Relaxed structures from a DFT study of SiBr adsorbed on Mo/Si-terminated tetragonal MoSi2(110)

They can include metastable forms and reference structures, such as a clean host or a free molecule. Learned potentials proposed many of the starting structures, and made any amorphous part.

A slab (BrMo28Si57), relaxed in rev-vdW-DF2 with the first 42 atoms held:
86
Lattice="12.0174 0 0 -6.0044 10.4182 0 0 0 25" pbc="T T F"
Si 10.746 0.245 6
Mo 8.155 0.744 6
Si 5.564 1.243 6
Si 3.021 1.733 6
Mo 0.43 2.232 6
Si 9.857 2.732 6
Si 7.314 3.222 6
Mo 4.723 3.721 6
Si 2.132 4.22 6
Si -0.411 4.71 6
Mo -3.002 5.209 6
Si 6.424 5.708 6
Si 3.881 6.198 6
Mo 1.29 6.697 6
Si -1.301 7.197 6
Si -3.844 7.686 6
Mo 5.583 8.186 6
Si 2.992 8.685 6
Si 0.449 9.175 6
Mo -2.142 9.674 6
Si -4.733 10.173 6
Mo 0 0 8.274
Si 9.426 0.499 8.274
Si 6.884 0.989 8.274
Mo 4.293 1.488 8.274
Si 1.702 1.988 8.274
Si -0.841 2.477 8.274
Mo 8.585 2.977 8.274
Si 5.994 3.476 8.274
Si 3.451 3.966 8.274
Mo 0.86 4.465 8.274
Si -1.731 4.964 8.274
Si 7.744 5.454 8.274
Mo 5.153 5.953 8.274
Si 2.562 6.452 8.274
Si 0.019 6.942 8.274
Mo -2.572 7.441 8.274
Si 6.854 7.941 8.274
Si 4.312 8.431 8.274
Mo 1.721 8.93 8.274
Si -0.871 9.429 8.274
Si -3.413 9.919 8.274
Mo 8.153 0.746 10.511
Mo 0.431 2.24 10.502
Mo 4.724 3.724 10.514
Mo -2.999 5.204 10.512
Mo 1.289 6.696 10.511
Mo -2.144 9.673 10.511
Si 10.746 0.251 10.584
Si 5.563 1.243 10.561
Si 3.015 1.732 10.56
Si 9.86 2.728 10.565
Si 7.311 3.223 10.566
Si 2.137 4.22 10.562
Si -0.411 4.707 10.563
Si 6.427 5.705 10.594
Si 3.878 6.197 10.596
Si -1.289 7.191 10.559
Si -3.833 7.681 10.556
Mo 5.58 8.173 10.588
Si 2.982 8.686 10.556
Si 0.437 9.178 10.557
Si -4.731 10.177 10.586
Mo 0.007 0.037 12.748
Mo 4.292 1.503 12.707
Mo 8.583 2.973 12.718
Mo 0.863 4.452 12.712
Mo -2.541 7.424 12.705
Mo 1.688 8.937 12.702
Si 9.389 0.511 12.827
Si 6.896 0.989 12.809
Si 1.678 1.996 12.8
Si -0.817 2.478 12.799
Si 5.966 3.461 12.803
Si 3.473 3.944 12.803
Si -1.743 4.957 12.81
Si 7.8 5.443 12.826
Mo 5.152 5.944 12.817
Si 2.503 6.459 12.833
Si 0.052 6.938 12.827
Si -0.903 9.431 12.821
Si -3.369 9.92 12.836
Si 6.981 7.936 12.867
Si 4.192 8.477 12.872
Si 5.59 8.199 14.701
Br 5.119 5.808 15.487

A slab (BrMo28Si57), relaxed in rev-vdW-DF2 with the first 42 atoms held:
86
Lattice="12.0174 0 0 -6.0044 10.4182 0 0 0 25" pbc="T T F"
Si 10.746 0.245 6
Mo 8.155 0.744 6
Si 5.564 1.243 6
Si 3.021 1.733 6
Mo 0.43 2.232 6
Si 9.857 2.732 6
Si 7.314 3.222 6
Mo 4.723 3.721 6
Si 2.132 4.22 6
Si -0.411 4.71 6
Mo -3.002 5.209 6
Si 6.424 5.708 6
Si 3.881 6.198 6
Mo 1.29 6.697 6
Si -1.301 7.197 6
Si -3.844 7.686 6
Mo 5.583 8.186 6
Si 2.992 8.685 6
Si 0.449 9.175 6
Mo -2.142 9.674 6
Si -4.733 10.173 6
Mo 0 0 8.274
Si 9.426 0.499 8.274
Si 6.884 0.989 8.274
Mo 4.293 1.488 8.274
Si 1.702 1.988 8.274
Si -0.841 2.477 8.274
Mo 8.585 2.977 8.274
Si 5.994 3.476 8.274
Si 3.451 3.966 8.274
Mo 0.86 4.465 8.274
Si -1.731 4.964 8.274
Si 7.744 5.454 8.274
Mo 5.153 5.953 8.274
Si 2.562 6.452 8.274
Si 0.019 6.942 8.274
Mo -2.572 7.441 8.274
Si 6.854 7.941 8.274
Si 4.312 8.431 8.274
Mo 1.721 8.93 8.274
Si -0.871 9.429 8.274
Si -3.413 9.919 8.274
Mo 0.428 2.231 10.511
Mo 4.72 3.723 10.511
Mo -3.001 5.217 10.501
Mo 1.291 6.701 10.514
Mo 5.586 8.181 10.512
Mo -2.143 9.672 10.511
Si 10.755 0.24 10.557
Mo 8.152 0.731 10.588
Si 5.555 1.244 10.557
Si 3.009 1.737 10.557
Si 9.859 2.736 10.585
Si 7.314 3.227 10.582
Si 2.131 4.22 10.561
Si -0.418 4.709 10.559
Si 6.428 5.705 10.565
Si 3.878 6.2 10.565
Si -1.295 7.197 10.562
Si -3.843 7.684 10.563
Si 2.994 8.682 10.594
Si 0.446 9.175 10.596
Si -4.722 10.168 10.559
Mo 4.26 1.495 12.702
Mo 8.592 3.014 12.746
Mo 0.86 4.48 12.707
Mo 5.15 5.95 12.718
Mo -2.57 7.429 12.712
Mo -5.973 10.401 12.705
Si 1.67 1.989 12.821
Si -0.798 2.479 12.835
Si 5.957 3.488 12.826
Si 3.464 3.965 12.809
Si -1.754 4.973 12.799
Si 7.768 5.455 12.799
Si 2.534 6.436 12.803
Si 0.041 6.921 12.802
Si 6.842 7.934 12.81
Si 4.368 8.42 12.825
Mo 1.719 8.92 12.817
Si -0.929 9.436 12.832
Si -3.381 9.915 12.827
Si 9.551 0.498 12.871
Si 6.767 1.037 12.876
Si 8.161 0.752 14.709
Br 1.684 8.769 15.482

A slab (BrMo28Si57), relaxed in rev-vdW-DF2 with the first 42 atoms held:
86
Lattice="12.0174 0 0 -6.0044 10.4182 0 0 0 25" pbc="T T F"
Si 10.746 0.245 6
Mo 8.155 0.744 6
Si 5.564 1.243 6
Si 3.021 1.733 6
Mo 0.43 2.232 6
Si 9.857 2.732 6
Si 7.314 3.222 6
Mo 4.723 3.721 6
Si 2.132 4.22 6
Si -0.411 4.71 6
Mo -3.002 5.209 6
Si 6.424 5.708 6
Si 3.881 6.198 6
Mo 1.29 6.697 6
Si -1.301 7.197 6
Si -3.844 7.686 6
Mo 5.583 8.186 6
Si 2.992 8.685 6
Si 0.449 9.175 6
Mo -2.142 9.674 6
Si -4.733 10.173 6
Mo 0 0 8.274
Si 9.426 0.499 8.274
Si 6.884 0.989 8.274
Mo 4.293 1.488 8.274
Si 1.702 1.988 8.274
Si -0.841 2.477 8.274
Mo 8.585 2.977 8.274
Si 5.994 3.476 8.274
Si 3.451 3.966 8.274
Mo 0.86 4.465 8.274
Si -1.731 4.964 8.274
Si 7.744 5.454 8.274
Mo 5.153 5.953 8.274
Si 2.562 6.452 8.274
Si 0.019 6.942 8.274
Mo -2.572 7.441 8.274
Si 6.854 7.941 8.274
Si 4.312 8.431 8.274
Mo 1.721 8.93 8.274
Si -0.871 9.429 8.274
Si -3.413 9.919 8.274
Mo 8.155 0.752 10.511
Mo 0.425 2.24 10.51
Mo 4.724 3.728 10.501
Mo 9.014 5.202 10.5
Mo 1.295 6.691 10.51
Mo 5.583 8.179 10.512
Si 0.471 9.168 10.533
Si -4.755 10.178 10.533
Si 10.728 0.251 10.551
Si 5.563 1.248 10.601
Si 3.023 1.74 10.6
Si 9.856 2.737 10.567
Si 7.307 3.224 10.563
Si 2.136 4.216 10.563
Si -0.415 4.715 10.563
Si 6.43 5.707 10.563
Si 3.882 6.193 10.568
Si -1.303 7.191 10.603
Si -3.842 7.682 10.604
Si 3.01 8.68 10.551
Mo -2.142 9.674 10.591
Mo 11.967 0.015 12.69
Mo 8.582 3.006 12.712
Mo 0.861 4.466 12.712
Mo 5.155 5.925 12.712
Mo 1.771 8.917 12.689
Si 9.386 0.512 12.83
Mo 4.29 1.478 12.787
Si 1.638 2.005 12.846
Si -0.83 2.485 12.815
Si 5.962 3.452 12.799
Si 3.477 3.938 12.802
Si -1.753 4.991 12.8
Si 7.774 5.478 12.798
Si 2.549 6.448 12.817
Si 0.082 6.931 12.846
Mo -2.571 7.443 12.794
Si 4.353 8.418 12.831
Si -0.664 9.4 12.809
Si -3.615 9.974 12.808
Si 6.945 0.991 12.858
Si 6.794 7.943 12.859
Si -2.152 9.628 14.497
Br -2.138 9.713 16.741

A slab (BrMo28Si57), relaxed in rev-vdW-DF2 with the first 42 atoms held:
86
Lattice="12.0174 0 0 -6.0044 10.4182 0 0 0 25" pbc="T T F"
Si 10.746 0.245 6
Mo 8.155 0.744 6
Si 5.564 1.243 6
Si 3.021 1.733 6
Mo 0.43 2.232 6
Si 9.857 2.732 6
Si 7.314 3.222 6
Mo 4.723 3.721 6
Si 2.132 4.22 6
Si -0.411 4.71 6
Mo -3.002 5.209 6
Si 6.424 5.708 6
Si 3.881 6.198 6
Mo 1.29 6.697 6
Si -1.301 7.197 6
Si -3.844 7.686 6
Mo 5.583 8.186 6
Si 2.992 8.685 6
Si 0.449 9.175 6
Mo -2.142 9.674 6
Si -4.733 10.173 6
Mo 0 0 8.274
Si 9.426 0.499 8.274
Si 6.884 0.989 8.274
Mo 4.293 1.488 8.274
Si 1.702 1.988 8.274
Si -0.841 2.477 8.274
Mo 8.585 2.977 8.274
Si 5.994 3.476 8.274
Si 3.451 3.966 8.274
Mo 0.86 4.465 8.274
Si -1.731 4.964 8.274
Si 7.744 5.454 8.274
Mo 5.153 5.953 8.274
Si 2.562 6.452 8.274
Si 0.019 6.942 8.274
Mo -2.572 7.441 8.274
Si 6.854 7.941 8.274
Si 4.312 8.431 8.274
Mo 1.721 8.93 8.274
Si -0.871 9.429 8.274
Si -3.413 9.919 8.274
Si 10.737 0.256 10.544
Mo 8.145 0.73 10.495
Mo 0.431 2.25 10.495
Si 9.86 2.724 10.548
Mo 4.729 3.728 10.525
Mo -2.999 5.208 10.539
Mo 1.285 6.699 10.505
Mo 5.586 8.176 10.549
Mo -2.148 9.675 10.519
Si 5.56 1.235 10.561
Si 3.017 1.741 10.557
Si 7.305 3.206 10.559
Si 2.133 4.231 10.553
Si -0.416 4.719 10.574
Si 6.438 5.711 10.604
Si 3.885 6.197 10.618
Si -1.302 7.196 10.578
Si -3.851 7.689 10.608
Si 2.989 8.67 10.562
Si 0.44 9.172 10.56
Si -4.734 10.188 10.559
Mo -0.033 0.074 12.691
Mo 4.283 1.485 12.706
Mo 8.596 2.912 12.692
Mo 0.874 4.482 12.712
Mo 1.713 8.909 12.707
Si 9.401 0.472 12.783
Si 6.897 0.968 12.8
Si 1.674 1.995 12.791
Si -0.827 2.528 12.789
Si 3.462 3.97 12.78
Si 7.756 5.26 12.834
Si 0.019 6.952 12.807
Mo -2.602 7.464 12.769
Si 4.296 8.485 12.818
Si -0.901 9.41 12.815
Si -3.408 9.956 12.829
Si 5.969 3.412 12.85
Si -1.738 4.929 12.866
Mo 5.152 5.921 12.85
Si 2.54 6.437 12.93
Si 6.793 8.155 12.899
Si 7.429 6.721 14.567
Br 3.927 6.142 15.268

A slab (BrMo28Si57), relaxed in rev-vdW-DF2 with the first 42 atoms held:
86
Lattice="12.0174 0 0 -6.0044 10.4182 0 0 0 25" pbc="T T F"
Si 10.746 0.245 6
Mo 8.155 0.744 6
Si 5.564 1.243 6
Si 3.021 1.733 6
Mo 0.43 2.232 6
Si 9.857 2.732 6
Si 7.314 3.222 6
Mo 4.723 3.721 6
Si 2.132 4.22 6
Si -0.411 4.71 6
Mo -3.002 5.209 6
Si 6.424 5.708 6
Si 3.881 6.198 6
Mo 1.29 6.697 6
Si -1.301 7.197 6
Si -3.844 7.686 6
Mo 5.583 8.186 6
Si 2.992 8.685 6
Si 0.449 9.175 6
Mo -2.142 9.674 6
Si -4.733 10.173 6
Mo 0 0 8.274
Si 9.426 0.499 8.274
Si 6.884 0.989 8.274
Mo 4.293 1.488 8.274
Si 1.702 1.988 8.274
Si -0.841 2.477 8.274
Mo 8.585 2.977 8.274
Si 5.994 3.476 8.274
Si 3.451 3.966 8.274
Mo 0.86 4.465 8.274
Si -1.731 4.964 8.274
Si 7.744 5.454 8.274
Mo 5.153 5.953 8.274
Si 2.562 6.452 8.274
Si 0.019 6.942 8.274
Mo -2.572 7.441 8.274
Si 6.854 7.941 8.274
Si 4.312 8.431 8.274
Mo 1.721 8.93 8.274
Si -0.871 9.429 8.274
Si -3.413 9.919 8.274
Mo 8.159 0.742 10.523
Mo 0.438 2.226 10.534
Mo 4.723 3.721 10.507
Mo 9.007 5.215 10.534
Mo 1.286 6.699 10.523
Si -3.853 7.699 10.547
Mo 5.576 8.167 10.497
Mo -2.135 9.692 10.497
Si -4.724 10.16 10.547
Si 10.745 0.226 10.56
Si 5.574 1.25 10.56
Si 3.019 1.742 10.572
Si 9.862 2.737 10.607
Si 7.322 3.224 10.579
Si 2.124 4.218 10.579
Si -0.416 4.705 10.607
Si 6.426 5.699 10.572
Si 3.872 6.191 10.56
Si -1.299 7.215 10.56
Si 2.991 8.673 10.564
Si 0.45 9.186 10.564
Mo 4.316 1.523 12.711
Mo 5.13 5.918 12.711
Mo -2.605 7.524 12.693
Mo 1.721 8.93 12.711
Mo 6.046 10.336 12.693
Si 9.411 0.452 12.841
Si 6.932 1.016 12.833
Si -0.799 2.232 12.845
Mo 8.65 2.96 12.792
Si 6.006 3.472 12.802
Si 3.44 3.969 12.802
Mo 0.796 4.481 12.792
Si -1.773 5.21 12.845
Si 2.513 6.425 12.833
Si 0.034 6.989 12.841
Si 6.824 7.873 12.794
Si 4.336 8.399 12.803
Si -0.895 9.461 12.803
Si -3.382 9.987 12.794
Si 1.704 1.957 12.873
Si 7.742 5.484 12.874
Si -1.285 3.72 14.479
Br -1.283 3.716 16.745
